Relaxed surfaces of Y3ThO6 (P21/m)

Miller indices refer to the conventional cell with roughly a = 9.2 Å, b = 3.4 Å, c = 9.4 Å, beta = 107.0°. A slab's termination, or an adsorbate's site, needn't be the most stable one. Unless it was free, the lattice is the bulk crystal's, which may come from another functional.

A (111) slab (48 O, 8 Th and 24 Y atoms), relaxed in r2SCAN:
80
Lattice="9.8102 0 0 -1.2422 9.9453 0 0 0 27.266" pbc="T T F"
Th 6.089 5.392 7.992
O 8.285 4.94 8.397
O 5.245 7.452 8.47
O 3.909 5.033 8.642
O 1.009 8.188 8.729
O 3.03 1.61 8.779
O 6.034 3.209 8.763
Y 2.991 7.154 9.095
Y 1.411 0.2 9.236
Y 8.21 2.854 9.248
Y 2.241 3.628 9.175
Y 5.093 1.24 9.297
Y -0.507 6.732 9.432
O 1.422 5.655 9.765
O 0.447 2.354 9.865
O 8.236 8.746 10.05
O 7.214 0.786 10.067
O 3.603 9.074 10.116
O 6.885 6.184 10.331
Th 5.953 8.343 10.408
Th 5.161 4.386 10.882
O 4.069 6.466 11.243
O 7.434 3.497 11.283
O 2.737 3.685 11.419
O 1.873 0.284 11.458
O 4.868 1.837 11.494
O -0.202 6.858 11.653
Y 0.933 2.36 12.044
Y 1.776 5.776 11.989
Y 2.727 9.732 12.099
Y 7.039 1.497 12.213
Y -0.957 8.857 12.265
Y 8.008 5.471 12.356
O 0.198 4.349 12.697
O 9.115 0.973 12.788
O 6.997 7.574 12.91
O 4.845 9.377 12.901
O 2.369 7.736 13.087
O 5.698 4.882 13.205
Th 4.623 6.973 13.561
Th 3.945 2.973 13.705
O 2.87 5.064 14.061
O 6.199 2.21 14.179
O 3.723 0.568 14.365
O 1.571 2.371 14.356
O -0.547 8.972 14.478
O 8.37 5.596 14.569
Y 0.56 4.474 14.91
Y 9.525 1.088 15.001
Y 1.529 8.449 15.053
Y 5.84 0.213 15.167
Y 7.635 7.585 15.222
Y 6.792 4.169 15.277
O 8.77 3.087 15.613
O 5.831 6.261 15.847
O 3.7 8.109 15.772
O 6.695 9.662 15.808
O 4.499 3.48 16.023
O 1.134 6.449 15.983
Th 3.407 5.559 16.384
Th 2.615 1.602 16.858
O 1.683 3.761 16.935
O 4.965 0.871 17.15
O 0.332 1.199 17.216
O 1.354 9.16 17.199
O 8.121 7.592 17.401
O 7.146 4.29 17.501
Y 9.075 3.214 17.834
Y 0.358 7.092 18.018
Y 3.475 8.706 17.969
Y 7.157 9.746 18.03
Y 6.327 6.318 18.091
Y 5.577 2.792 18.171
O 7.559 1.757 18.537
O 2.534 6.736 18.503
O 5.538 8.335 18.487
O 4.658 4.912 18.624
O 3.323 2.493 18.797
O 0.283 5.005 18.869
Th 2.479 4.553 19.274

A (001) slab (24 O, 4 Th and 12 Y atoms), relaxed in r2SCAN:
40
Lattice="3.4223 0 0 0 9.1939 0 0 0 32.5575" pbc="T T F"
O 2.567 1.446 8.018
Y 2.567 8.482 8.007
O 2.567 6.345 8.535
Y 0.856 2.462 8.841
O 0.856 8.402 9.408
O 2.567 3.893 9.706
Th 0.856 5.863 9.934
O 0.856 1.849 10.885
O 2.567 7.077 11.427
Y 0.856 8.885 11.671
Y 2.567 2.9 11.867
O 0.856 4.7 12.072
O 2.567 0.726 12.691
Th 2.567 5.882 13.466
O 0.856 7.818 13.784
O 2.567 3.523 14.068
Y 2.567 9.1 14.744
Y 0.856 3.262 15.526
O 0.856 5.552 15.457
O 0.856 1.05 15.696
O 2.567 8.144 16.862
Y 2.567 5.932 17.031
O 2.567 3.642 17.101
Y 0.856 0.094 17.814
O 0.856 5.671 18.489
O 2.567 1.376 18.774
Th 0.856 3.312 19.092
O 0.856 8.468 19.866
O 2.567 4.494 20.485
Y 0.856 6.294 20.69
Y 2.567 0.308 20.886
O 0.856 2.117 21.131
O 2.567 7.345 21.672
Th 2.567 3.331 22.623
O 0.856 5.301 22.852
O 2.567 0.792 23.15
Y 2.567 6.732 23.716
O 0.856 2.848 24.023
O 0.856 7.748 24.54
Y 0.856 0.711 24.551

A (30-1) slab (48 O, 8 Th and 24 Y atoms), relaxed in r2SCAN:
80
Lattice="3.4223 0 0 0 27.1992 0 0 0 27.2792" pbc="T T F"
O 2.567 26.758 7.978
O 0.856 2.796 8.117
O 0.856 13.06 8.227
O 0.856 23.58 8.18
O 0.856 9.858 8.576
O 0.856 6.806 8.746
Y 2.567 1.622 8.838
Y 0.856 25.783 8.773
Y 2.567 8.225 8.91
Th 2.567 11.735 9.07
Th 0.856 15.182 9.132
Y 0.856 18.851 9.113
Y 2.567 22.69 9.088
Y 0.856 4.603 9.303
O 2.567 17.252 9.427
O 2.567 20.317 9.384
O 0.856 0.542 10.119
O 2.567 3.621 10.192
O 2.567 24.616 10.327
O 2.567 13.765 10.38
O 0.856 11.417 10.934
O 0.856 22.223 10.866
O 2.567 8.353 11.102
O 0.856 18.8 11.332
O 0.856 15.766 11.405
O 0.856 5.338 11.462
Y 2.567 17.227 11.729
Th 2.567 20.778 11.858
Y 0.856 13.503 12.072
Th 0.856 24.346 12.1
Y 0.856 7.365 12.246
Y 2.567 10.411 12.202
Y 0.856 0.64 12.295
Y 2.567 4.271 12.372
O 2.567 26.208 12.611
O 2.567 2.045 12.812
O 2.567 12.422 13.091
O 2.567 22.795 13.122
O 0.856 9.414 13.327
O 2.567 6.379 13.552
O 0.856 20.348 13.727
O 2.567 17.313 13.952
O 0.856 3.932 14.157
O 0.856 14.305 14.188
O 0.856 24.682 14.468
O 0.856 0.519 14.668
Y 0.856 22.457 14.907
Y 2.567 19.362 15.033
Y 2.567 26.088 14.985
Y 0.856 16.317 15.077
Th 2.567 2.381 15.179
Y 2.567 13.224 15.207
Th 0.856 5.949 15.421
Y 0.856 9.501 15.55
O 2.567 21.39 15.817
O 2.567 7.927 15.948
O 2.567 10.962 15.874
O 0.856 18.374 16.177
O 2.567 15.31 16.345
O 2.567 4.504 16.413
O 0.856 12.962 16.899
O 0.856 2.111 16.952
O 0.856 23.106 17.087
O 2.567 26.186 17.16
O 0.856 6.411 17.895
O 0.856 9.475 17.852
Y 2.567 22.124 17.976
Th 2.567 11.545 18.147
Y 0.856 4.038 18.191
Y 2.567 7.876 18.166
Th 0.856 14.992 18.209
Y 0.856 18.503 18.37
Y 0.856 25.105 18.441
Y 2.567 0.944 18.506
O 2.567 19.921 18.533
O 2.567 16.87 18.703
O 2.567 3.148 19.099
O 2.567 13.667 19.053
O 2.567 23.931 19.163
O 0.856 27.169 19.301

A (20-1) slab (36 O, 6 Th and 18 Y atoms), relaxed in r2SCAN:
60
Lattice="3.4223 0 0 0 18.5444 0 0 0 28.2991" pbc="T T F"
Th 0.856 6.832 8.029
O 0.856 14.964 8.274
Y 0.856 10.291 8.505
O 2.567 18.093 8.499
O 2.567 8.637 8.565
O 2.567 5.439 8.713
O 2.567 11.673 8.973
O 0.856 2.644 9.069
Y 2.567 13.978 9.057
Y 0.856 17.05 9.162
Y 2.567 1.466 9.66
Y 0.856 4.376 10.336
O 0.856 6.943 10.312
O 2.567 15.667 10.592
O 0.856 9.907 10.688
O 0.856 0.184 10.783
O 0.856 13.261 10.776
Y 2.567 8.279 10.866
O 2.567 3.284 11.211
Th 2.567 11.73 11.552
Th 0.856 15.185 12.295
O 0.856 4.899 12.685
Y 0.856 0.071 12.936
O 2.567 7.939 13.022
O 2.567 16.929 13.046
O 2.567 13.528 13.088
O 0.856 11.029 13.32
Y 2.567 3.677 13.401
O 2.567 1.397 13.613
Y 0.856 6.738 13.892
Y 2.567 9.826 14.407
O 0.856 15.167 14.686
Y 0.856 12.887 14.898
O 2.567 5.535 14.979
O 0.856 3.035 15.211
O 0.856 8.625 15.277
O 0.856 18.179 15.253
Y 2.567 16.492 15.363
O 2.567 11.665 15.614
Th 2.567 1.378 16.004
Th 0.856 4.834 16.748
O 0.856 13.28 17.088
Y 0.856 8.285 17.433
O 2.567 3.303 17.523
O 2.567 16.38 17.516
O 2.567 6.657 17.612
O 0.856 0.897 17.707
O 2.567 9.62 17.987
Y 2.567 12.188 17.963
Y 0.856 15.098 18.639
Y 2.567 18.058 19.137
Y 0.856 2.585 19.242
O 2.567 13.92 19.23
O 0.856 4.891 19.326
O 0.856 11.125 19.586
O 0.856 7.926 19.734
Y 2.567 6.273 19.794
O 0.856 17.016 19.8
O 2.567 1.599 20.025
Th 2.567 9.731 20.27

A (10-3) slab (48 O, 8 Th and 24 Y atoms), relaxed in r2SCAN:
80
Lattice="3.4223 0 0 0 26.5725 0 0 0 28.4725" pbc="T T F"
O 0.856 2.067 8.51
O 2.567 18.791 8.633
O 2.567 5.343 8.662
O 0.856 8.492 8.996
O 2.567 22.022 8.952
Y 2.567 3.225 9.157
Y 2.567 9.756 9.221
Y 0.856 19.92 9.205
Th 2.567 13.333 9.335
O 2.567 25.152 9.428
Y 0.856 6.317 9.611
O 0.856 11.532 9.607
Y 0.856 0.298 9.809
Th 0.856 23.34 9.834
Y 2.567 16.917 9.934
O 0.856 15.076 10.213
O 2.567 1.464 10.607
O 0.856 18.148 10.632
O 0.856 4.278 10.851
O 0.856 21.202 11.086
O 2.567 6.653 11.231
O 2.567 9.893 11.382
O 2.567 13.008 11.577
O 2.567 23.549 11.736
Y 0.856 11.132 12.007
O 2.567 16.483 12.248
O 0.856 26.389 12.214
Th 2.567 4.655 12.543
Y 2.567 21.405 12.532
Th 0.856 14.564 12.567
Y 2.567 1.171 12.769
Y 0.856 17.98 12.823
Y 2.567 8.034 12.949
Y 0.856 24.416 13.146
O 0.856 2.755 13.183
O 2.567 19.361 13.356
O 0.856 6.194 13.461
O 0.856 9.388 13.466
O 0.856 12.498 13.845
O 0.856 22.261 13.914
O 2.567 14.88 14.559
O 2.567 24.643 14.627
O 2.567 1.18 15.006
O 2.567 4.374 15.011
O 0.856 17.779 15.117
O 2.567 7.813 15.289
Y 2.567 12.725 15.327
Y 0.856 2.534 15.523
Y 2.567 19.16 15.649
Y 0.856 9.397 15.703
Th 0.856 5.913 15.929
Y 0.856 15.735 15.94
Th 2.567 22.577 15.905
O 0.856 20.658 16.224
O 2.567 10.751 16.259
Y 2.567 26.008 16.466
O 0.856 13.591 16.737
O 0.856 24.132 16.896
O 0.856 0.675 17.091
O 0.856 3.915 17.242
O 2.567 15.939 17.387
O 2.567 6.291 17.621
O 2.567 18.992 17.84
O 0.856 9.105 17.866
O 2.567 22.064 18.259
Y 0.856 20.224 18.538
Th 2.567 13.801 18.639
Y 2.567 10.27 18.664
Y 2.567 4.251 18.861
O 2.567 25.609 18.866
O 0.856 11.989 19.045
Th 0.856 23.808 19.138
Y 0.856 0.812 19.252
Y 0.856 7.343 19.316
Y 2.567 17.22 19.268
O 2.567 2.076 19.476
O 0.856 15.119 19.521
O 0.856 5.225 19.811
O 0.856 18.349 19.839
O 2.567 8.501 19.963

A (10-2) slab (36 O, 6 Th and 18 Y atoms), relaxed in r2SCAN with the first 27 atoms held:
60
Lattice="3.4223 0 0 0 18.2005 0 0 0 29.6595" pbc="T T F"
Y 2.567 17.903 12.335
Th 2.567 14.49 12.384
O 0.856 4.2 12.505
O 0.856 9.608 12.644
O 0.856 1.1 12.702
O 2.567 6.663 12.728
Y 2.567 11.074 12.897
O 0.856 16.207 13.045
O 0.856 12.655 13.101
Y 2.567 4.698 13.91
Y 0.856 7.777 13.894
O 2.567 18.02 14.703
O 2.567 14.468 14.759
Y 0.856 1.4 14.907
O 0.856 5.812 15.076
O 2.567 11.375 15.102
O 2.567 2.867 15.16
O 2.567 8.275 15.299
Th 0.856 16.185 15.42
Y 0.856 12.772 15.469
Y 2.567 9.928 16.909
Th 2.567 6.514 16.958
O 0.856 14.425 17.079
O 0.856 1.632 17.218
O 0.856 11.325 17.276
O 2.567 16.888 17.302
Y 2.567 3.099 17.471
Th 2.567 4.236 7.991
O 0.856 17.698 8.321
Y 2.567 0.737 8.418
O 2.567 14.561 8.432
O 0.856 2.614 8.534
O 0.856 5.623 8.473
O 0.856 11.278 8.651
Y 2.567 12.499 9.14
Y 0.856 15.64 9.256
O 2.567 7.914 10.196
Y 0.856 9.641 10.188
O 2.567 4.315 10.253
O 2.567 1.25 10.528
Th 0.856 6.143 10.804
O 2.567 10.932 10.754
O 0.856 13.872 10.758
O 2.567 16.281 10.803
Y 0.856 2.602 10.97
O 0.856 8.238 17.629
O 0.856 4.751 17.663
Y 2.567 14.986 18.625
Y 0.856 17.971 18.657
O 2.567 9.965 19.3
O 2.567 6.584 19.356
Y 0.856 11.758 19.424
O 0.856 16.005 19.505
O 2.567 3.646 19.612
O 2.567 12.979 19.593
O 2.567 0.7 19.755
Th 0.856 8.349 19.947
Y 0.856 4.952 20.025
Y 2.567 2.228 21.227
O 0.856 3.338 21.714

A (210) slab (48 O, 8 Th and 24 Y atoms), relaxed in r2SCAN:
80
Lattice="9.4202 0 0 2.5369 11.1776 0 0 0 26.3746" pbc="T T F"
O 6.245 2.817 8.018
Y 6.651 5.078 8.167
Y 3.871 11.133 8.152
O 4.418 4.942 8.345
Th 4.057 2.669 8.371
O 6.168 7.086 8.618
Y 3.948 7.125 8.745
O 8.562 4.299 8.815
O 9.64 1.427 9.197
O 1.768 6.903 9.165
O 3.456 9.361 9.246
O 3.017 0.673 9.386
Y 10.454 8.956 9.435
O 2.435 3.607 9.677
O 8.358 8.81 9.739
Th 7.616 2.322 9.772
O 7.297 0.037 10.017
Y 10.178 5.124 9.969
Y 7.545 10.766 10.252
O 5.196 2.03 10.469
O 6.528 4.777 10.552
Y 6.919 7.378 10.644
Y 1.641 1.862 10.868
Th 4.253 4.508 11.038
O 4.508 7.033 10.987
O 6.162 9.388 11.341
O 8.832 6.289 11.393
Y 3.971 9.217 11.43
O 9.629 3.525 11.62
O 11.098 8.949 11.594
O 0.843 0.148 12.021
O 2.419 5.629 12.234
Y 10.464 11.014 12.218
O 3.076 2.748 12.35
O 8.265 10.862 12.354
O 7.4 2.106 12.552
Th 7.658 4.606 12.664
Y 10.307 7.228 12.797
Y 5.07 1.765 12.89
O 5.351 4.251 13.206
O 6.606 6.927 13.169
Y 6.887 9.412 13.484
Y 1.65 3.95 13.578
Th 4.299 6.571 13.711
O 4.557 9.071 13.823
O 3.692 0.315 14.021
O 8.881 8.43 14.024
O 9.538 5.548 14.141
Y 1.493 0.163 14.156
O 11.114 11.03 14.354
O 0.859 2.229 14.78
O 2.328 7.653 14.754
Y 7.986 1.961 14.945
O 5.795 1.789 15.033
O 3.125 4.889 14.982
Th 7.704 6.67 15.337
O 7.449 4.145 15.388
Y 10.316 9.316 15.507
Y 5.039 3.8 15.731
O 5.429 6.401 15.822
O 6.761 9.147 15.905
Y 4.412 0.412 16.122
Y 1.779 6.054 16.406
O 4.66 11.141 16.358
O 3.599 2.368 16.635
Th 4.341 8.856 16.602
O 9.522 7.57 16.698
Y 1.503 2.222 16.939
O 8.94 10.505 16.989
O 8.501 1.817 17.128
O 10.189 4.274 17.209
O 2.317 9.751 17.177
Y 8.009 4.052 17.63
O 3.395 6.878 17.559
O 5.789 4.092 17.756
O 7.539 6.236 18.03
Th 7.9 8.509 18.003
Y 8.086 0.045 18.223
Y 5.306 6.1 18.207
O 5.712 8.361 18.356

A (11-2) slab (48 O, 8 Th and 24 Y atoms), relaxed in r2SCAN with the first 32 atoms held:
80
Lattice="9.8102 0 0 -4.8237 10.598 0 0 0 29.1543" pbc="T T F"
O 2.211 10.299 12.042
Y 1.56 2.026 12.517
Y -3.009 8.575 12.953
Th -0.211 10.531 12.983
Y 7.217 5.08 13.124
O 3.709 2.401 13.225
O 1.326 4.267 13.189
Y 7.628 1.588 13.29
Th 0.422 6.734 13.432
Y 3.221 8.69 13.461
Y 3.474 4.642 13.897
O 2.627 6.68 14.425
O -2 6.966 14.372
O 0.914 8.998 14.405
O 8.106 3.44 14.509
O 5.239 8.356 14.543
O 5.545 4.894 14.646
O 3.588 10.576 14.611
O 1.214 1.654 14.729
O -1.896 9.934 14.749
O 5.841 1.368 14.783
Y 0.366 3.692 15.257
Th 3.418 1.6 15.723
Y -4.203 10.242 15.693
O 0.132 5.933 15.929
Y 6.023 6.746 15.864
Y 6.434 3.254 16.03
O 2.515 4.068 15.965
Th -0.771 8.401 16.172
Y 2.027 10.357 16.201
Y 2.281 6.308 16.637
O -3.194 8.633 17.112
Y 5.094 8.719 8.023
O 6.077 7.287 9.134
O -4.068 10.419 9.088
O 3.405 8.719 9.378
O -1.038 9.008 9.399
O 0.491 6.662 9.551
Y 2.8 0.317 9.817
Th 1.117 8.752 10.147
Y -1.709 7.001 10.175
O 2.329 2.749 10.534
Y 4.541 6.946 10.737
Y 4.199 10.531 10.668
O 4.735 0.771 10.81
Th 1.488 4.99 10.764
Y 4.65 2.984 11.156
O 3.741 5.032 11.637
O -0.706 5.495 11.718
O 2.12 7.302 11.66
O 6.501 6.701 11.767
O -0.466 1.605 11.918
O 4.789 8.844 11.879
O -2.513 10.559 11.931
O -0.631 8.344 12.01
O 6.495 3.219 12.145
O 7.156 5.115 17.01
O -0.352 10.588 17.144
O 4.307 6.729 17.237
O 1.531 8.373 17.224
O 4.038 10.088 17.275
O 7.15 1.633 17.387
O 4.547 2.839 17.436
O 1.721 1.032 17.495
O 0.1 3.302 17.518
Y -0.809 5.35 17.998
O -0.894 7.563 18.345
Y 9.11 1.388 18.417
Th 2.353 3.344 18.39
Y 4.628 8.401 18.487
O 1.512 5.585 18.62
Y 5.55 1.333 18.979
Th -2.1 10.18 19.008
Y 1.041 8.017 19.337
O 3.35 1.672 19.604
O 0.055 9.924 19.756
O -4.388 10.213 19.776
O 7.574 1.047 20.02
O 3.085 8.513 20.066
Y 3.733 10.213 21.131

A (310) slab (60 O, 10 Th and 30 Y atoms), relaxed in r2SCAN:
100
Lattice="9.4202 0 0 2.5369 13.5461 0 0 0 26.7177" pbc="T T F"
O 2.473 3.078 8.065
Y 10.161 4.372 8.337
Y 6.76 6.388 8.512
O 6.246 8.441 8.486
O 3.42 10.662 8.701
Y 4.031 8.594 8.761
Th 7.401 1.836 8.88
O 6.599 4.012 8.928
O 4.601 6.211 8.944
Y 10.644 10.55 9.047
O 1.784 8.44 9.054
O 9.975 13.15 9.137
O 5.243 1.571 9.248
Th 4.204 3.841 9.188
O 8.476 10.518 9.215
O 5.443 13.038 9.186
Y 1.806 1.269 9.334
O 8.805 5.87 9.331
Y 7.571 12.493 9.45
O 9.527 3.179 10.018
O 2.254 5.244 10.036
Y 7.062 9.171 10.396
Y 10.316 7.093 10.492
Y 4.251 11.563 10.473
O 3.04 2.448 10.784
O 6.389 11.177 10.838
O 6.649 6.688 10.949
O 4.63 8.896 10.881
O 0.764 0.055 10.953
Th 7.652 4.488 11.053
O 11.168 11.027 11.122
O 7.376 1.918 11.277
O 5.29 4.119 11.438
Th 4.292 6.441 11.388
Y 10.507 13.128 11.37
O 8.272 13.062 11.476
O 8.855 8.433 11.578
Y 5.016 1.625 11.659
Y 1.577 3.869 11.72
O 9.6 5.675 12.261
O 2.332 7.862 12.279
Y 10.342 9.668 12.729
Y 6.915 11.835 12.849
O 3.662 0.446 13.015
O 3.047 5.058 12.983
Y 1.46 0.335 13.077
O 4.585 11.603 13.061
O 6.625 9.348 13.191
O 0.821 2.499 13.278
Th 7.64 7.047 13.264
O 8.599 0.095 13.44
O 5.333 6.792 13.527
Th 4.317 9.092 13.453
Y 7.96 2.259 13.64
O 5.759 2.148 13.703
O 7.372 4.537 13.657
O 8.91 11.082 13.735
Y 5.042 4.305 13.868
Y 1.615 6.472 13.989
O 9.625 8.278 14.439
O 2.357 10.465 14.457
Y 10.381 12.271 14.998
Y 4.404 0.969 15.059
O 3.102 7.707 15.14
O 3.685 3.078 15.242
Y 1.45 3.012 15.348
Th 7.665 9.699 15.33
O 6.667 12.021 15.279
O 2.044 0.676 15.441
O 10.209 5.113 15.595
Th 4.305 11.652 15.665
O 8.657 2.539 15.765
O 7.327 7.244 15.837
O 5.309 9.452 15.768
O 6.38 0.146 15.934
O 5.569 4.963 15.88
Y 7.706 4.577 16.244
Y 11.061 9.047 16.226
Y 4.895 6.969 16.321
O 9.703 10.896 16.682
O 2.43 12.961 16.7
Y 4.386 3.647 17.268
Y 7.614 1.325 17.384
O 3.152 10.27 17.387
O 4.177 1.023 17.47
O 6.514 3.102 17.532
O 3.481 5.622 17.503
Th 7.753 12.299 17.53
O 1.982 2.99 17.58
Y 1.313 5.59 17.671
O 10.173 7.7 17.664
Th 2.019 0.758 17.838
O 7.356 9.929 17.774
O 5.358 12.127 17.789
O 8.537 5.478 18.017
Y 7.927 7.546 17.956
O 5.711 7.698 18.232
Y 5.197 9.752 18.206
Y 11.216 11.768 18.381
O 9.484 13.062 18.652

A (100) slab (24 O, 4 Th and 12 Y atoms), relaxed in r2SCAN with the first 19 atoms held:
40
Lattice="3.4223 0 0 0 9.4202 0 0 0 32.5255" pbc="T T F"
O 2.567 3.112 12.588
Y 0.856 1.628 12.736
O 0.856 5.354 13.184
O 2.567 0.23 13.54
Th 0.856 7.655 13.773
Th 2.567 4.302 14.694
O 0.856 2.307 14.927
O 2.567 6.603 15.283
Y 2.567 0.909 15.73
O 0.856 8.845 15.879
O 0.856 4.56 16.647
Y 0.856 6.888 17.099
O 2.567 1.685 17.807
Y 2.567 3.985 18.133
O 2.567 6.198 18.368
O 0.856 8.296 18.936
Y 0.856 1.089 19.17
O 0.856 3.389 19.497
Y 2.567 7.606 20.205
O 0.856 2.136 8.041
Y 0.856 4.19 8.481
Y 2.567 1.323 9.142
O 2.567 8.541 9.06
O 2.567 3.644 9.649
O 0.856 5.737 10.151
Y 0.856 7.991 10.197
O 0.856 0.81 10.709
Y 2.567 5.089 11.412
O 2.567 7.376 11.972
O 2.567 0.539 20.684
O 2.567 5.616 21.43
Y 0.856 4.134 21.583
O 0.856 7.793 21.911
O 2.567 2.795 22.425
Th 0.856 0.744 22.731
Th 2.567 6.814 23.45
O 0.856 4.918 23.776
O 2.567 9.026 23.781
O 0.856 2.09 24.607
Y 2.567 3.406 24.574

A (11-1) slab (48 O, 8 Th and 24 Y atoms), relaxed in r2SCAN:
80
Lattice="9.8102 0 0 -3.6299 9.3421 0 0 0 28.9192" pbc="T T F"
Y 6.062 7.323 7.903
O 7.051 5.531 8.439
O 1.599 4.843 8.734
O 3.375 1.066 8.837
Y 5.661 0.953 9.303
Y -0.694 4.918 9.266
O 4.514 6.763 9.255
O -0.065 6.96 9.361
O -3.03 8.576 9.409
Th 2.525 2.941 9.632
Th 2.161 6.652 9.947
Y 5.684 4.95 10.115
Y -0.942 8.757 10.145
O 7.572 0.951 10.266
O 4.951 2.832 10.3
O 0.375 3.204 10.565
O 7.692 4.425 10.911
Y 5.092 8.455 10.861
O 3.215 4.886 11.062
O 1.161 9.187 11.08
O 2.449 1.766 11.666
Y 8.357 2.41 11.657
O 5.944 6.447 11.71
O 0.596 5.897 11.795
O 3.345 7.706 12.256
O -1.26 8.065 12.28
Y 4.645 1.819 12.389
O 9.286 0.482 12.574
Y -1.806 5.863 12.62
Th 1.539 3.983 12.707
O 6.716 1.881 13.194
Y 4.408 5.819 13.183
Th 1.014 7.734 13.155
Y 1.54 0.493 13.395
O 3.83 3.628 13.533
O -0.816 3.902 13.518
Y 3.99 9.236 14.037
O 6.451 5.197 14.107
O 3.705 0.684 14.182
O 2.11 5.839 14.215
O 1.33 2.475 14.737
O -0.705 6.662 14.704
O 4.764 7.304 14.813
Y 7.225 3.266 14.882
O 2.221 8.599 15.401
O -2.425 8.873 15.386
Y 3.494 2.666 15.524
O 8.129 1.278 15.725
Y 6.807 6.682 15.736
Th 0.391 4.767 15.764
Th -0.134 8.519 16.212
O 5.559 2.677 16.345
Y 3.211 6.638 16.299
Y 0.39 1.34 16.53
O 2.664 4.437 16.64
O 7.87 4.796 16.663
O 0.808 6.604 17.124
O 5.271 6.055 17.209
Y 6.487 0.749 17.263
O 2.586 1.393 17.253
O 0.244 3.315 17.84
O -1.81 7.615 17.857
O 3.523 8.076 18.008
Y 6.123 4.046 18.059
O 1.03 9.297 18.354
O 0.084 0.327 18.619
O 7.273 2.208 18.653
Y 2.347 3.744 18.774
Y 5.531 7.551 18.805
Th -0.756 5.849 18.972
Th 2.51 0.218 19.287
O 4.435 3.925 19.51
Y -0.626 2.206 19.616
O 1.469 5.542 19.558
O 6.701 5.738 19.665
Y 2.099 7.583 19.654
O 1.66 2.093 20.082
O -0.194 7.658 20.185
O 4.164 6.97 20.481
Y 5.153 5.178 21.016

A (012) slab (48 O, 8 Th and 24 Y atoms), relaxed in r2SCAN:
80
Lattice="9.1939 0 0 -2.5993 11.3504 0 0 0 27.6221" pbc="T T F"
O 1.521 6.363 8.073
Y 0.041 4.93 8.732
O 5.571 5.377 9.077
O 4.376 7.994 9.084
Y 0.376 8.406 9.189
Th 3.348 5.988 9.274
O 8.069 3.269 9.463
Y 5.896 3.247 9.579
O -1.66 9.096 9.665
O 3.653 3.215 9.848
O -0.749 6.533 9.773
Y 3.289 0.976 9.866
Th 3.299 9.777 9.906
O 5.577 0.886 9.976
Y 6.333 7.328 10.174
O 1.198 1.133 10.319
O 1.021 10.161 10.434
O 1.337 4.633 10.52
O 2.09 7.572 10.668
Y 6.653 10.699 10.845
Y 0.011 2.753 11.26
O 4.282 5.853 11.57
O 5.223 8.807 11.675
O 5.755 3.313 11.753
Y 0.264 6.306 11.841
Th 3.273 3.722 12.1
O 8.169 1.025 12.165
Y 5.97 1.085 12.227
O 7.29 6.921 12.232
O 3.665 1.197 12.294
O -0.698 4.449 12.599
O 2.95 10.148 12.647
Y 0.67 10.243 12.643
Th 3.283 7.641 12.735
O -1.54 10.373 12.811
Y 6.326 5.097 13.044
O 0.882 8.061 13.154
O 1.413 2.545 13.313
O 2.124 5.45 13.382
Y 6.519 8.562 13.526
Y 0.075 0.724 14.096
O 4.471 3.836 14.241
O 5.181 6.741 14.31
O 5.712 1.226 14.468
Y 0.269 4.19 14.578
O 5.535 10.264 14.811
Th 3.312 1.646 14.888
O 7.292 4.838 15.023
Y 3.325 10.394 14.979
O 1.045 10.489 14.975
O 2.93 8.09 15.329
O 8.498 2.366 15.39
Y 0.624 8.202 15.396
Th 3.321 5.564 15.522
O -1.574 8.262 15.458
Y 6.33 2.981 15.781
O 1.372 0.48 15.948
O 0.84 5.974 15.869
O 2.312 3.434 16.053
Y 6.584 6.533 16.362
Y 6.536 9.938 16.777
O 4.505 1.715 16.954
O 5.257 4.654 17.102
O 2.974 10.476 17.188
O 5.396 8.154 17.303
Y 0.261 1.959 17.448
O 1.018 8.401 17.646
Th 0.696 10.86 17.716
O 7.343 2.754 17.849
O 2.941 6.072 17.774
Y 3.305 8.311 17.757
O 8.254 0.19 17.957
Y 0.698 6.04 18.043
O 7.72 6.017 18.159
Th 3.247 3.299 18.348
Y 6.218 0.88 18.433
O 2.219 1.293 18.538
O 1.024 3.91 18.545
Y 6.553 4.356 18.89
O 5.074 2.923 19.549
